Relaxed structures from a DFT study of an ordered monolayer of the sulfonic acid C12H26O3S (R-SO3H → RSO3* + H*, R = dodecyl, H* on a surface anion) on bare anatase TiO2(101)

They can include metastable forms, forms that only their symmetry keeps from distorting, and reference structures, such as a clean host or a free molecule. Many lattices were held, and may come from another functional. Learned potentials proposed many of the starting structures, and made any amorphous part.

A slab (24 C, 52 H, 38 O, 2 S and 16 Ti atoms), relaxed in rev-vdW-DF2 with the first 12 atoms held:
132
Lattice="1.8875 5.1237 0 -7.5501 0 0 0 0 48" pbc="T T F"
O -3.777 1.525 1
O -0.002 1.525 1
O -5.664 3.627 1.66
O -1.889 3.627 1.66
Ti -3.776 3.12 1.879
Ti -0.001 3.12 1.879
Ti -3.777 0.345 2.408
Ti -0.002 0.345 2.408
O -3.777 5.083 2.402
O -0.002 5.083 2.402
O -3.776 2.171 3.378
O -0.001 2.171 3.378
O -5.664 5.035 4.482
O -1.891 5.035 4.488
Ti -3.776 1.644 5.318
Ti -0.005 1.657 5.317
O -5.664 2.07 5.397
O -1.891 2.073 5.395
O -3.777 3.569 5.993
O -0.002 3.565 5.986
Ti -5.662 3.93 6.077
Ti -1.891 3.926 6.102
O -3.768 0.64 6.895
O -0.012 0.641 6.887
O -5.672 3.567 8.047
O -1.886 3.564 8.062
Ti -3.778 0.238 8.81
Ti -0.006 0.265 8.803
O -5.666 0.658 8.918
O -1.893 0.641 8.961
O -3.779 2.121 9.558
O -0.005 2.123 9.565
Ti -5.661 2.498 9.665
Ti -1.898 2.482 9.737
O -5.639 4.346 10.406
O -1.918 4.345 10.431
O -5.662 2.178 11.622
O -1.903 2.18 11.654
Ti -1.889 4.033 12.334
Ti -5.665 4.087 12.307
O -0.012 4.446 12.439
O -3.772 4.437 12.501
O 0.001 0.757 13.1
O -3.787 0.735 13.209
Ti -5.661 1.186 13.249
Ti -1.891 1.106 13.371
O -5.682 3.001 13.922
O -1.868 2.943 13.97
H -5.377 3.32 14.854
H -2.038 3.4 14.882
O -1.805 0.499 15.193
O -5.776 0.821 15.251
O -4.817 3.86 16.116
O -2.375 4.217 16.052
S -3.702 4.813 16.219
S -1.82 1.017 16.666
O -3.088 1.656 16.94
O -0.626 1.814 16.889
H -0.659 4.02 17.33
H 1.109 4.165 17.39
C 0.167 4.664 17.653
C -5.648 0.319 17.887
H -6.601 0.865 17.963
H -4.805 1.022 17.96
H -4.447 3.527 18.612
H -2.703 3.715 18.647
C -3.647 4.252 18.842
C 0.078 5.006 19.14
H -2.749 0.429 19.346
H -0.984 0.558 19.433
H -0.691 3.055 19.67
H 1.065 3.182 19.764
C 0.128 3.73 19.985
C -3.727 4.621 20.325
H -6.554 0.044 20.534
H -4.789 0.182 20.598
H -4.478 2.672 20.865
H -2.722 2.813 20.952
C -3.662 3.353 21.181
C 0.032 3.991 21.487
H -0.905 4.537 21.71
H 0.856 4.663 21.801
H -0.735 2.032 21.984
H -6.527 2.165 22.086
C 0.083 2.705 22.312
C -3.761 3.574 22.689
H -4.702 4.107 22.928
H -2.941 4.237 23.026
H -4.525 1.597 23.117
H -2.767 1.727 23.225
C -3.708 2.258 23.469
C -0.022 2.926 23.82
H -0.963 3.462 24.052
H 0.797 3.593 24.153
H -0.783 0.952 24.269
H -6.576 1.09 24.38
C 0.031 1.621 24.614
C -3.816 2.424 24.984
H -4.76 2.949 25.231
H -3.001 3.084 25.342
H -4.58 0.44 25.387
H -2.822 0.568 25.49
C -3.762 1.097 25.742
C -0.079 1.808 26.127
H -1.022 2.337 26.366
H 0.737 2.471 26.476
H 1.044 4.952 26.543
H -4.747 5.083 26.644
C -0.025 0.487 26.895
C -3.864 1.257 27.259
H -4.802 1.791 27.507
H -3.043 1.911 27.613
H -2.762 4.408 27.674
H -1.002 4.515 27.764
C -1.933 5.056 28.02
C -0.124 0.646 28.412
H -1.06 1.18 28.667
H -6.85 1.295 28.769
H 0.97 3.802 28.814
H -4.82 3.896 28.874
C -5.741 4.436 29.159
C -3.909 0.099 29.538
H -4.83 0.658 29.789
H -3.07 0.731 29.882
H -2.859 3.259 29.993
H -1.084 3.325 30.073
C -2.005 3.891 30.289
C -5.8 4.586 30.678
H 0.828 5.1 30.993
H -6.835 0.055 31.051
H -5.773 3.608 31.184
H -2.06 4.037 31.379

A slab (24 C, 52 H, 38 O, 2 S and 16 Ti atoms), relaxed in rev-vdW-DF2 with the first 12 atoms held:
132
Lattice="1.8875 5.1237 0 -7.5501 0 0 0 0 48" pbc="T T F"
O -3.777 1.525 1
O -0.002 1.525 1
O -5.664 3.627 1.66
O -1.889 3.627 1.66
Ti -3.776 3.12 1.879
Ti -0.001 3.12 1.879
Ti -3.777 0.345 2.408
Ti -0.002 0.345 2.408
O -3.777 5.083 2.402
O -0.002 5.083 2.402
O -3.776 2.171 3.378
O -0.001 2.171 3.378
O -5.662 5.036 4.479
O -1.89 5.033 4.482
Ti -3.775 1.649 5.331
Ti -0.005 1.661 5.316
O -5.665 2.076 5.387
O -1.889 2.068 5.401
O -3.775 3.564 5.996
O -0.003 3.569 5.977
Ti -5.663 3.931 6.063
Ti -1.891 3.943 6.077
O -3.792 0.629 6.89
O 0.006 0.637 6.885
O -5.682 3.549 8.033
O -1.862 3.556 8.054
Ti -0.016 0.25 8.798
Ti -3.769 0.223 8.854
O -5.671 0.618 8.946
O -1.89 0.646 8.918
O -3.776 2.126 9.492
O -0.004 2.09 9.602
Ti -5.656 2.477 9.634
Ti -1.892 2.511 9.672
O -5.722 4.307 10.387
O -1.878 4.321 10.444
O -2.008 2.12 11.61
O -5.519 2.16 11.604
Ti -5.714 4.071 12.282
Ti -1.93 3.938 12.464
O -0.036 4.331 12.515
O -3.791 4.406 12.46
O -0.019 0.817 12.785
Ti -5.671 1.127 13.164
Ti -1.917 1.148 13.228
O -3.798 0.657 13.342
O -5.698 2.958 13.938
O -2.003 2.853 13.974
H -6.281 3.117 14.728
O -1.179 0.52 15.097
O -6.26 0.597 15.084
H -2.644 3.107 15.434
S 0.041 1.05 15.799
O 0.041 2.506 15.944
O -3.245 3.404 16.206
H -5.529 4.334 17.233
O -2.872 1.226 17.343
C 0.017 0.288 17.405
S -3.135 2.633 17.565
H -1.009 0.489 17.753
H -5.466 0.592 17.924
H -0.852 3.092 17.885
H -6.484 1.98 18.232
H -1.885 4.487 18.246
C -6.456 0.882 18.309
O -4.333 2.965 18.295
C -1.768 3.404 18.409
C -6.569 0.496 19.793
C -1.771 3.041 19.889
H -4.694 4.523 19.898
H -1.728 1.943 20.012
H -4.452 0.765 20.126
H 0.358 3.373 20.132
H 0.023 0.861 20.206
H -2.718 3.369 20.349
H -5.404 2.187 20.49
H -0.641 4.788 20.474
C -5.402 1.086 20.594
C -0.589 3.69 20.608
C -5.37 0.725 22.079
C -0.554 3.358 22.098
H -0.509 2.259 22.225
H -3.441 4.748 22.2
H -3.241 1.052 22.297
H -5.982 3.697 22.331
H -6.309 1.043 22.569
H -1.501 3.676 22.571
H -4.226 2.466 22.665
H 0.571 5.104 22.699
C -4.177 1.366 22.797
C 0.625 4.004 22.821
C -4.087 1.046 24.289
C 0.687 3.663 24.309
H 0.744 2.564 24.429
H -2.136 5.072 24.427
H -1.959 1.409 24.477
H -4.742 4.018 24.524
H -5.023 1.354 24.792
H -2.962 2.811 24.847
H -0.258 3.967 24.799
H -0.083 0.293 24.902
C -2.896 1.713 24.982
C -5.683 4.317 25.023
C -2.8 1.393 26.474
C -5.601 3.979 26.511
H -2.731 0.295 26.606
H -5.533 2.88 26.633
H -0.675 1.767 26.666
H -3.48 4.349 26.698
H -3.738 1.694 26.977
H 1.009 4.277 27.011
H -6.375 0.619 27.079
H -1.686 3.158 27.055
C -1.614 2.059 27.173
C -4.416 4.645 27.208
C -1.513 1.715 28.661
C -4.306 4.32 28.698
H -1.434 0.618 28.772
H -4.233 3.223 28.829
H -2.184 4.69 28.847
H 0.619 2.134 28.858
H -5.071 0.963 29.235
H -2.454 1.998 29.167
H -5.235 4.623 29.216
H -0.426 3.486 29.334
C -0.33 2.388 29.356
C -3.108 4.992 29.37
H -0.248 2.084 30.412
C -2.994 4.67 30.858
H -2.894 3.584 31.024
H -4.008 0.037 31.315
H -3.892 5.006 31.404

A slab (24 C, 52 H, 38 O, 2 S and 16 Ti atoms), relaxed in rev-vdW-DF2 with the first 12 atoms held:
132
Lattice="1.8875 5.1237 0 -7.5501 0 0 0 0 48" pbc="T T F"
O -3.777 1.525 1
O -0.002 1.525 1
O -5.664 3.627 1.66
O -1.889 3.627 1.66
Ti -3.776 3.12 1.879
Ti -0.001 3.12 1.879
Ti -3.777 0.345 2.408
Ti -0.002 0.345 2.408
O -3.777 5.083 2.402
O -0.002 5.083 2.402
O -3.776 2.171 3.378
O -0.001 2.171 3.378
O -5.666 5.037 4.487
O -1.89 5.037 4.481
Ti -0.002 1.645 5.316
Ti -3.78 1.659 5.316
O -5.667 2.075 5.395
O -1.89 2.072 5.397
O -3.778 3.567 5.985
O -0.003 3.571 5.992
Ti -5.668 3.927 6.102
Ti -1.888 3.931 6.076
O -3.789 0.643 6.886
O 0.006 0.643 6.894
O -1.899 3.571 8.046
O -5.663 3.567 8.061
Ti -0.005 0.243 8.808
Ti -3.783 0.27 8.8
O -1.893 0.662 8.918
O -5.67 0.646 8.959
O -3.782 2.126 9.563
O -0.006 2.125 9.556
Ti -5.675 2.487 9.736
Ti -1.888 2.502 9.664
O -5.695 4.35 10.429
O -1.868 4.35 10.404
O -1.888 2.184 11.62
O -5.682 2.186 11.653
Ti -5.667 4.039 12.333
Ti -1.892 4.094 12.305
O -3.79 4.452 12.438
O 0 4.444 12.497
O -3.777 0.764 13.094
O -0.015 0.74 13.207
Ti -1.889 1.191 13.246
Ti -5.669 1.112 13.367
O -1.907 3.008 13.92
O -5.649 2.949 13.969
H -1.606 3.326 14.853
H -5.818 3.406 14.882
O -5.582 0.501 15.19
O -2.008 0.827 15.245
O -1.046 3.869 16.12
O 1.397 4.23 16.05
S 0.068 4.823 16.216
S -5.595 1.03 16.658
O -6.862 1.674 16.927
O -4.4 1.828 16.873
H -4.442 4.043 17.346
H -2.672 4.179 17.393
C -3.609 4.685 17.658
C -1.874 0.34 17.88
H -1.029 1.042 17.944
H -2.825 0.889 17.953
H -0.681 3.561 18.632
H 1.066 3.737 18.65
C 0.127 4.283 18.847
C -3.685 5.042 19.143
H -6.504 0.476 19.351
H -4.738 0.588 19.423
H -4.471 3.104 19.7
H -2.712 3.213 19.776
C -3.641 3.773 20
C 0.063 4.673 20.324
H -2.756 0.109 20.534
H -0.99 0.23 20.581
H -0.703 2.74 20.9
H 1.054 2.865 20.973
C 0.121 3.418 21.199
C -3.72 4.049 21.502
H -4.649 4.608 21.728
H -2.886 4.712 21.803
H -4.508 2.103 22.02
H -2.748 2.213 22.103
C -3.679 2.767 22.334
C 0.035 3.662 22.705
H -0.897 4.211 22.941
H 0.866 4.319 23.027
H -0.75 1.7 23.161
H -6.541 1.811 23.258
C 0.076 2.356 23.501
C -3.764 2.999 23.842
H -4.694 3.553 24.079
H -2.931 3.655 24.164
H -4.557 1.042 24.312
H -2.797 1.148 24.403
C -3.727 1.698 24.644
C -0.021 2.539 25.015
H -0.954 3.081 25.263
H -0.816 0.57 25.436
H 0.807 3.188 25.362
H -6.605 0.67 25.525
C 0.016 1.215 25.781
C -3.816 1.896 26.157
H -4.743 2.449 26.403
H -2.981 2.542 26.493
H -2.736 5.063 26.597
H -2.862 0.027 26.679
C -3.786 0.581 26.934
C -0.071 1.385 27.297
H -0.996 1.937 27.552
H -6.785 2.025 27.641
H 1 4.551 27.73
H -4.787 4.627 27.8
C -0.043 0.062 28.064
C -3.865 0.758 28.451
H -4.787 1.312 28.709
H -3.025 1.394 28.79
H -2.798 3.93 28.883
H -1.037 3.999 28.935
C -1.949 4.557 29.215
C -0.111 0.235 29.582
H -1.022 0.806 29.842
H -6.811 0.859 29.914
H 0.927 3.403 30.047
H -4.847 3.457 30.122
C -5.764 4.03 30.338
C -2 4.731 30.732
H -4.802 0.138 31.041
H -3.027 0.194 31.092
H -1.983 3.761 31.253
H -5.816 4.18 31.428

A slab (24 C, 52 H, 54 O, 2 S and 24 Ti atoms), relaxed in rev-vdW-DF2 with the first 18 atoms held:
156
Lattice="-9.4376 5.1237 0 -1.8875 -5.1237 0 0 0 48" pbc="T T F"
O -1.889 -3.598 1
O -7.552 1.525 1
O -3.777 1.525 1
O -7.552 -1.496 1.66
O -3.777 -1.496 1.66
O -9.44 3.627 1.66
Ti -5.664 -2.004 1.879
Ti -1.889 -2.004 1.879
Ti -7.551 3.12 1.879
Ti -1.89 -4.779 2.408
O -9.439 -0.04 2.402
O -5.664 -0.04 2.402
O -1.889 -0.04 2.402
Ti -7.552 0.345 2.408
Ti -3.777 0.345 2.408
O -5.664 -2.953 3.378
O -1.889 -2.953 3.378
O -7.552 2.171 3.378
O -7.551 -0.09 4.476
O -3.773 -0.092 4.487
O -9.44 5.033 4.482
Ti -1.894 -3.463 5.324
Ti -3.77 1.634 5.329
Ti -7.553 1.659 5.317
O -3.777 -3.055 5.398
O -9.44 2.07 5.396
O -5.664 2.068 5.392
O -5.664 -1.558 5.989
O -1.888 -1.561 5.991
O -7.553 3.564 5.982
Ti -7.545 -1.197 6.055
Ti -3.783 -1.192 6.101
Ti -9.441 3.939 6.066
O -1.899 -4.491 6.888
O -7.552 0.631 6.883
O -3.776 0.629 6.898
O -7.556 -1.577 8.029
O -9.431 3.559 8.049
O -3.77 -1.579 8.054
Ti -1.901 -4.866 8.821
Ti -7.56 0.248 8.795
Ti -3.766 0.195 8.849
O -5.671 0.62 8.928
O -9.44 0.656 8.912
O -1.89 0.607 8.966
O -5.659 -3.018 9.517
O -1.897 -3.005 9.539
O -7.55 2.094 9.582
Ti -9.438 2.503 9.642
Ti -5.649 2.47 9.618
Ti -3.788 -2.637 9.728
O -7.596 -0.82 10.385
O -3.815 -0.823 10.441
O -9.408 4.337 10.424
O -3.788 -3.023 11.644
O -5.543 2.149 11.591
O -9.52 2.161 11.598
Ti -7.588 -1.089 12.273
Ti -9.521 4.052 12.344
O -1.917 -0.723 12.427
Ti -3.776 -1.195 12.455
O -9.457 -0.764 12.497
O -5.675 -0.767 12.496
O -7.559 0.796 12.761
Ti -9.424 1.128 13.148
Ti -5.656 1.094 13.142
O -1.882 -4.439 13.228
O -3.814 0.706 13.267
Ti -3.797 -3.944 13.383
O -9.52 2.899 13.942
O -3.762 -2.223 13.989
O -5.753 2.912 13.95
H -6.358 3.063 14.72
H -9.797 3.183 14.895
O -6.289 0.476 15.078
O -8.772 0.569 15.066
O -1.899 0.398 15.181
S -7.52 0.941 15.814
O -7.435 2.358 16.141
H -3.657 -1.468 16.177
O -0.862 -1.533 16.263
S -1.655 -0.314 16.498
H -7.323 -1.067 16.979
C -3.293 -0.818 16.992
H -3.897 0.107 17.003
H -9.736 -0.36 17.175
C -7.609 -0.049 17.293
O -1.106 0.585 17.487
H -5.067 -2.631 17.83
C -9.001 -0.033 17.925
H -6.823 0.357 17.953
H -9.278 0.994 18.224
H -2.58 -2.387 18.277
C -3.276 -1.537 18.337
C -4.67 -2.059 18.691
H -9.17 3.454 18.717
H -5.36 -1.207 18.847
H -6.697 3.177 18.84
C -9.058 -0.986 19.125
H -2.91 -0.855 19.125
H -4.606 1.123 19.389
C -8.604 3.857 19.577
H -3.996 -3.802 19.759
H -9.106 4.805 19.847
C -4.681 -2.952 19.93
H -8.461 -0.581 19.966
H -1.185 -3.066 20.262
C -4.191 1.655 20.27
H -8.124 1.953 20.485
H -4.868 2.512 20.451
C -8.679 2.877 20.747
H -4.275 -2.393 20.795
H -6.084 -0.255 20.951
C -10.11 2.504 21.137
H -3.576 -0.152 21.295
H -1.24 -1.7 21.383
C -4.228 0.724 21.482
H -8.156 3.303 21.627
H -2.655 -4.477 21.842
C -5.639 0.251 21.831
H -6.279 1.133 22.027
H -9.592 0.623 22.068
C -10.175 1.532 22.315
H -3.788 1.244 22.355
H -7.591 -1.588 22.5
C -2.158 -4 22.709
H -5.08 -1.586 22.832
H -2.752 -3.093 22.938
C -5.698 -0.689 23.035
H -9.669 1.986 23.191
C -7.122 -1.118 23.388
H -2.199 -0.776 23.453
H -7.729 -0.219 23.609
H -9.134 4.402 23.671
C -2.194 -4.951 23.904
H -5.233 -0.195 23.909
H -7.226 2.188 24.009
C -1.712 -0.271 24.309
H -4.727 2.131 24.349
H -2.333 0.619 24.53
C -7.209 -2.084 24.57
H -1.701 -4.466 24.771
C -6.759 2.638 24.905
H -3.625 -2.182 25.086
H -7.344 3.55 25.127
H -1.094 -2.09 25.299
H -6.739 -1.624 25.46
C -1.722 -1.205 25.52
C -3.127 -1.657 25.918
H -6.287 0.744 25.883
C -6.859 1.666 26.08
H -3.758 -0.794 26.187
H -7.904 1.375 26.278
H -1.238 -0.695 26.374
H -3.107 -2.341 26.781
H -6.456 2.116 27.002

A slab (24 C, 52 H, 54 O, 2 S and 24 Ti atoms), relaxed in rev-vdW-DF2 with the first 18 atoms held:
156
Lattice="-5.6626 -5.1237 0 5.6626 -5.1237 0 0 0 48" pbc="T T F"
O -0.002 -8.722 1
O -1.889 -3.598 1
O 1.886 -3.598 1
O -1.889 -6.62 1.66
O 1.886 -6.62 1.66
O -0.002 -1.496 1.66
Ti -0.001 -7.128 1.879
Ti -1.889 -2.004 1.879
Ti 1.886 -2.004 1.879
Ti -0.002 -9.903 2.408
O -3.777 -5.164 2.402
O -0.002 -5.164 2.402
O 3.773 -5.164 2.402
Ti -1.89 -4.779 2.408
Ti 1.885 -4.779 2.408
O -0.001 -8.077 3.378
O -1.889 -2.953 3.378
O 1.886 -2.953 3.378
O -1.89 -5.21 4.485
O 1.886 -5.209 4.484
O -0.002 -0.086 4.484
Ti -0.004 -8.585 5.321
Ti -1.887 -3.467 5.33
Ti 1.888 -3.462 5.318
O -1.89 -8.168 5.394
O 1.885 -8.168 5.394
O 0 -3.043 5.391
O -3.777 -6.676 5.992
O -0.004 -6.677 5.99
O 3.774 -6.677 5.994
Ti -1.891 -6.299 6.08
Ti 1.885 -6.312 6.077
Ti -0.002 -1.182 6.073
O -0.004 -9.606 6.888
O -1.883 -4.481 6.892
O 1.882 -4.478 6.889
O 1.884 -6.681 8.045
O -1.893 -6.681 8.051
O 0.001 -1.556 8.055
Ti -0.011 -9.985 8.816
Ti -1.886 -4.884 8.85
Ti 1.892 -4.868 8.802
O -3.779 -4.481 8.929
O 0.005 -4.467 8.941
O 3.768 -4.468 8.926
O -0.002 -8.119 9.532
O -1.891 -3.001 9.552
O 1.886 -3.003 9.584
Ti 1.883 -7.766 9.665
Ti -1.893 -7.722 9.677
Ti -0.002 -2.614 9.662
O -1.891 -5.908 10.427
O 1.901 -5.93 10.4
O -0.009 -0.764 10.429
O -1.814 -8.09 11.611
O 1.861 -8.106 11.635
O -0.054 -2.931 11.617
Ti 1.915 -6.2 12.289
Ti -0.038 -1.049 12.346
Ti -1.867 -6.244 12.444
O 3.771 -5.867 12.49
O -3.779 -5.8 12.459
O 0.011 -5.826 12.455
O 1.904 -4.317 12.845
O -1.855 -4.379 13.213
Ti 0.029 -3.975 13.181
O -0.038 -9.545 13.292
Ti -3.764 -4.012 13.263
Ti 3.743 -3.866 13.263
O 1.878 -7.302 13.95
O -1.869 -7.298 13.951
O 0.026 -2.193 13.954
H 1.924 -7.031 14.913
H 0.152 -1.746 14.867
O 0.565 -4.619 15.082
O -3.675 -4.549 15.196
O 3.041 -4.397 15.231
S 1.792 -4.821 15.926
O 0.314 -0.951 16.144
H -0.114 -8.395 16.411
O 1.889 -6.207 16.385
S -4.297 -5.088 16.465
H 1.457 -2.757 16.908
C 0.53 -8.822 17.2
C 1.54 -3.771 17.326
H 1.32 -8.094 17.435
O -3.273 -5.567 17.372
H -0.442 -4.684 17.471
H 2.467 -3.827 17.915
H -0.785 -2.316 17.946
C 0.289 -4.177 18.124
H 4.617 -4.826 18.156
H -1.504 -7.426 18.26
C -0.277 -9.207 18.436
C -0.387 -2.954 18.756
H 0.578 -4.907 18.901
C -0.936 -7.964 19.043
H 0.38 -9.694 19.179
H -2.218 -4.015 19.213
H 0.365 -2.339 19.286
H -0.152 -7.259 19.38
H 2.912 -6.706 19.393
C -1.513 -3.328 19.718
H -3.141 -6.583 19.852
H 3.076 -3.951 19.91
C -1.866 -8.289 20.212
C -2.267 -2.105 20.245
H -1.093 -3.893 20.574
C -2.639 -7.068 20.711
H 4.119 -6.506 20.673
H 1.611 -8.283 20.881
H -1.283 -8.735 21.041
H 1.1 -5.818 21.011
H -1.928 -6.316 21.106
C 2.344 -7.567 21.302
H -4.961 -5.712 21.411
H 1.286 -3.043 21.39
C 1.61 -6.341 21.845
C 1.991 -2.284 21.785
H -2.828 -2.974 22.142
H 2.35 -5.618 22.243
C -4.458 -6.193 22.275
H -0.144 -7.402 22.541
H -0.655 -4.928 22.599
H 2.497 -2.765 22.645
H -3.756 -5.435 22.673
C 0.586 -6.668 22.932
H -0.546 -2.158 22.938
H 4.534 -4.837 22.98
C 0.163 -1.408 23.341
C -0.157 -5.436 23.449
H 1.096 -7.171 23.778
C 5.049 -5.313 23.837
H 0.572 -4.706 23.847
H -1.938 -6.471 24.117
H 0.097 -9.678 24.22
H -2.413 -3.996 24.178
H 0.664 -1.9 24.199
H 3.314 -6.4 24.54
C -1.201 -5.75 24.521
H 2.737 -3.949 24.532
C 4.022 -5.638 24.921
C -1.931 -4.508 25.032
H -0.712 -6.264 25.372
C 3.238 -4.416 25.4
H -1.191 -3.791 25.435
H -3.737 -5.526 25.714
H 4.535 -6.107 25.785
H 3.945 -3.657 25.786
H 1.483 -5.502 26.104
C -2.98 -4.821 26.098
H -3.506 -3.912 26.43
C 2.201 -4.75 26.471
H 1.627 -3.86 26.775
H -2.517 -5.284 26.985
H 2.681 -5.164 27.373

A slab (24 C, 52 H, 54 O, 2 S and 24 Ti atoms), relaxed in rev-vdW-DF2 with the first 18 atoms held:
156
Lattice="-9.4376 5.1237 0 -1.8875 -5.1237 0 0 0 48" pbc="T T F"
O -1.889 -3.598 1
O -7.552 1.525 1
O -3.777 1.525 1
O -7.552 -1.496 1.66
O -3.777 -1.496 1.66
O -9.44 3.627 1.66
Ti -5.664 -2.004 1.879
Ti -1.889 -2.004 1.879
Ti -7.551 3.12 1.879
Ti -1.89 -4.779 2.408
O -9.439 -0.04 2.402
O -5.664 -0.04 2.402
O -1.889 -0.04 2.402
Ti -7.552 0.345 2.408
Ti -3.777 0.345 2.408
O -5.664 -2.953 3.378
O -1.889 -2.953 3.378
O -7.552 2.171 3.378
O -7.549 -0.094 4.484
O -3.776 -0.093 4.49
O -9.436 5.036 4.47
Ti -1.893 -3.447 5.325
Ti -7.545 1.647 5.324
Ti -3.774 1.633 5.328
O -3.778 -3.056 5.4
O -9.436 2.071 5.388
O -5.662 2.066 5.398
O -5.664 -1.56 5.99
O -1.888 -1.561 5.984
O -7.548 3.564 5.987
Ti -9.431 3.945 6.026
Ti -7.546 -1.194 6.074
Ti -3.788 -1.193 6.104
O -1.896 -4.492 6.879
O -7.546 0.625 6.892
O -3.779 0.629 6.902
O -9.434 3.556 8.008
O -7.536 -1.585 8.058
O -3.779 -1.586 8.056
Ti -1.906 -4.859 8.815
Ti -7.542 0.206 8.821
Ti -3.773 0.184 8.849
O -9.434 0.625 8.905
O -5.664 0.614 8.95
O -1.894 0.604 8.953
O -1.889 -3.021 9.517
O -7.545 2.101 9.536
Ti -9.419 2.497 9.537
O -5.664 -3.034 9.574
Ti -3.791 -2.654 9.738
Ti -5.653 2.462 9.684
O -7.566 -0.817 10.435
O -3.805 -0.839 10.443
O -9.433 4.303 10.403
O -9.444 2.104 11.518
O -3.74 -3.043 11.637
O -5.659 2.109 11.64
Ti -9.514 4.03 12.33
Ti -7.583 -1.163 12.355
Ti -3.768 -1.223 12.44
O -9.461 -0.778 12.431
O -1.897 -0.791 12.432
O -5.68 -0.777 12.492
Ti -9.43 1.127 12.995
O -1.869 -4.488 13.219
O -7.602 0.663 13.189
O -3.776 0.696 13.18
Ti -5.628 1.033 13.263
Ti -3.789 -3.97 13.408
O -9.492 2.794 13.926
O -3.771 -2.248 13.985
O -5.761 2.894 13.972
H -6.364 2.907 14.798
H -9.713 3.151 14.888
O -1.875 0.342 15.159
O -5.735 0.513 15.178
O -7.182 2.32 15.992
H -8.208 -0.306 16.135
O -0.584 -1.444 16.218
H -3.363 -1.601 16.379
S -6.397 1.143 16.419
S -1.456 -0.284 16.496
C -7.541 -0.094 16.986
C -3.014 -0.862 17.121
H -3.671 0.021 17.08
H -6.933 -0.994 17.185
O -2.769 -4.418 17.373
O -5.4 1.396 17.436
H -8.973 1.213 17.948
H -7.937 3.943 17.956
H -4.793 -2.504 18.099
C -8.326 0.36 18.218
H -2.282 -2.32 18.549
C -2.959 -1.45 18.529
C -9.171 -0.797 18.759
C -4.377 -1.885 18.918
H -5.023 -0.988 18.989
H -7.624 0.713 18.995
H -6.612 3.491 19.039
H -2.573 -0.697 19.24
H -4.417 1.484 19.597
H -10.746 0.382 19.651
H -9.503 3.056 19.737
C -10.027 -0.401 19.959
H -3.824 -3.58 20.136
C -4.473 -2.686 20.216
C -4.028 2.007 20.489
C -8.902 3.529 20.538
H -6.547 -2.212 20.599
H -9.391 0.047 20.747
H -8.176 2.757 20.866
H -6.032 0.196 20.952
H -4.082 -2.092 21.065
H -1.127 -0.49 21.372
H -1.715 -2.92 21.544
H -3.594 0.205 21.606
C -4.225 1.109 21.709
C -9.812 3.894 21.709
C -5.688 0.693 21.881
H -6.312 1.603 21.984
C -1.089 -2.436 22.318
H -7.778 -1.084 22.284
H -9.218 4.406 22.489
H -3.874 1.624 22.624
H -9.777 1.927 22.614
H -5.349 -1.155 22.956
C -5.951 -0.232 23.069
H -2.662 -1.277 23.247
C -7.428 -0.601 23.218
H -3.369 -3.696 23.272
H -8.026 0.326 23.32
C -1.955 -2.083 23.527
H -7.655 2.77 23.585
H -5.595 0.25 24.001
C -2.743 -3.27 24.08
H -1.316 -1.655 24.324
H -5.245 2.671 24.303
H -2.04 -4.077 24.371
C -7.725 -1.522 24.401
C -7.321 3.249 24.524
H -7.907 4.183 24.612
H -3.22 0.67 24.909
H -4.296 -2.075 25.002
C -3.633 -2.92 25.274
H -7.383 -1.04 25.338
H -7.061 1.394 25.645
H -8.704 2.073 25.745
C -7.634 2.334 25.707
C -2.6 1.028 25.752
H -1.939 0.182 26.017
H -3.006 -2.554 26.11
H -4.177 2.205 26.693
H -7.371 2.817 26.663
C -3.497 1.374 26.939
H -4.114 0.514 27.243
H -4.785 -3.442 27.812

A slab (12 C, 26 H, 35 O, 1 S and 16 Ti atoms), relaxed in rev-vdW-DF2 with the first 12 atoms held:
90
Lattice="1.8875 5.1237 0 -7.5501 0 0 0 0 48" pbc="T T F"
O -3.777 1.525 1
O -0.002 1.525 1
O -5.664 3.627 1.66
O -1.889 3.627 1.66
Ti -3.776 3.12 1.878
Ti -0.001 3.12 1.878
Ti -3.777 0.345 2.408
Ti -0.002 0.345 2.408
O -3.777 5.083 2.402
O -0.002 5.083 2.402
O -3.776 2.171 3.378
O -0.001 2.171 3.378
O -5.667 5.033 4.485
O -1.89 5.035 4.479
Ti 0 1.648 5.334
Ti -3.783 1.663 5.314
O -5.666 2.07 5.398
O -1.892 2.075 5.388
O -3.781 3.568 5.978
O -0.002 3.564 5.997
Ti -5.668 3.945 6.081
Ti -1.89 3.93 6.06
O -3.771 0.637 6.885
O -0.01 0.63 6.893
O -1.915 3.551 8.033
O -5.652 3.553 8.058
Ti -3.795 0.256 8.792
Ti 0.005 0.212 8.862
O -5.665 0.635 8.932
O -1.894 0.623 8.934
O -0.004 2.119 9.51
O -3.782 2.096 9.583
Ti -1.884 2.473 9.624
Ti -5.672 2.508 9.687
O -5.651 4.317 10.449
O -1.893 4.309 10.391
O -5.772 2.11 11.613
O -1.818 2.149 11.604
Ti -1.908 4.06 12.267
Ti -5.654 3.922 12.486
O -3.777 4.292 12.507
O 0.011 4.409 12.467
O -3.786 0.802 12.808
Ti -1.914 1.1 13.158
O 0.001 0.651 13.344
Ti -5.692 1.157 13.253
O -5.711 2.843 13.981
O -1.767 2.926 13.956
H -1.243 3.201 14.734
O -5.002 0.424 15.082
O -2.515 0.526 15.082
H -3.831 2.932 15.594
S -3.771 0.63 15.923
C -3.844 2.308 16.503
H -5.29 4.633 16.699
H -5.987 2.255 16.818
O -1.836 4.814 17.016
H -2.905 2.472 17.055
C -5.081 2.587 17.355
C -5.184 4.086 17.656
H -0.908 1.338 17.855
H 0.253 4.067 18.132
H -4.237 4.436 18.107
H -5.026 2.007 18.294
C 1.196 4.434 18.574
C -0.805 0.815 18.828
H -2.088 3.267 19.088
H -2.919 0.862 19.277
H 0.142 1.187 19.267
H 1.315 3.907 19.541
C -1.972 1.2 19.739
C -2.043 2.699 20.037
H -5.252 0.018 20.233
H -4.172 2.764 20.432
H -1.104 3.021 20.529
H -1.889 0.639 20.691
C -3.232 3.094 20.915
C -3.307 4.596 21.195
H -6.518 1.91 21.352
H -5.432 4.661 21.617
H -2.362 4.926 21.67
H -3.179 2.544 21.876
C -4.486 5.004 22.08
C -6.449 1.389 22.326
H -1.035 1.484 22.77
H -5.503 1.73 22.784
H -4.416 4.477 23.052
C -0.075 1.8 23.211
H -0.115 2.893 23.35
H -0.001 1.337 24.209
